Relaxed structures from a DFT study of a free-standing (110) film of 4 cation layers cut from tetragonal (P42/nmc) Hf0.5Zr0.5O2; indexed on a 3.6 × 3.6 × 5.2 Å cell, Hf and Zr in alternate planes, bare

They can include metastable forms, forms that only their symmetry keeps from distorting, and reference structures, such as a clean host or a free molecule. Many lattices were held, and may come from another functional. Learned potentials proposed many of the starting structures, and made any amorphous part.

A film (4 Hf, 16 O and 4 Zr atoms), relaxed in r2SCAN+rVV10:
24
Lattice="5.0625 0 0 0 5.1806 0 0 0 24" pbc="T T F"
O 4.384 1.47 6.996
O 1.619 4.092 7.251
Zr 3.143 0.181 7.874
Hf 0.462 2.724 8.134
O 1.92 1.468 8.701
O 3.983 3.848 9.019
O 4.321 1.233 9.598
O 1.283 3.576 9.986
Hf 2.864 2.367 10.496
Zr 0.071 4.945 10.828
O 1.626 1.025 11.335
O 3.592 3.849 11.762
O 3.984 1.329 12.239
O 0.887 4.152 12.665
Zr 2.442 0.233 13.172
Hf 4.712 2.811 13.505
O 1.231 1.602 14.015
O 3.255 3.945 14.402
O 3.593 1.33 14.981
O 0.593 3.71 15.299
Hf 2.051 2.454 15.866
Zr 4.433 4.997 16.126
O 0.895 1.085 16.749
O 3.192 3.707 17.004

A film (4 Hf, 16 O and 4 Zr atoms), relaxed in r2SCAN+rVV10 with its symmetry held:
24
Lattice="5.0625 0 0 0 5.1806 0 0 0 23.7" pbc="T T F"
O 1.267 1.33 7.011
O 3.796 3.851 7.011
Zr 2.531 0 7.85
Hf 0 2.59 8.067
O 3.839 1.091 8.952
O 1.224 4.09 8.952
O 1.182 1.585 9.544
O 3.881 3.596 9.544
Zr 0 0 10.481
Hf 2.531 2.59 10.652
O 1.266 0.932 11.85
O 3.797 1.543 11.85
O 1.266 3.638 11.85
O 3.797 4.249 11.85
Hf 0 2.59 13.048
Zr 2.531 0 13.219
O 1.349 1.585 14.156
O 3.713 3.596 14.156
O 3.755 1.091 14.748
O 1.308 4.09 14.748
Hf 2.531 2.59 15.633
Zr 0 0 15.85
O 1.264 1.33 16.689
O 3.798 3.851 16.689

A film (4 Hf, 16 O and 4 Zr atoms), relaxed in r2SCAN+rVV10:
24
Lattice="5.0625 0 0 0 5.1806 0 0 0 23.9" pbc="T T F"
O 4.016 3.471 7.007
O 1.328 0.919 7.262
Zr 2.799 4.785 7.912
Hf 0.117 2.248 8.164
O 1.504 3.574 8.821
O 3.724 1.066 9.056
O 3.964 3.678 9.535
O 1.117 1.213 9.971
Hf 2.46 2.69 10.539
Zr 4.8 5.151 10.803
O 0.746 3.388 11.468
O 3.579 1.51 11.851
O 3.193 4.166 11.896
O 0.658 0.507 12.656
Hf 4.993 2.559 13.105
Zr 2.551 0.24 13.404
O 1.768 2.293 13.86
O 4.103 3.982 14.314
O 3.91 1.389 14.791
O 1.649 4.55 15.117
Hf 2.649 2.865 15.702
Zr 5.041 0.1 15.922
O 1.247 1.693 16.518
O 3.865 4.039 16.893
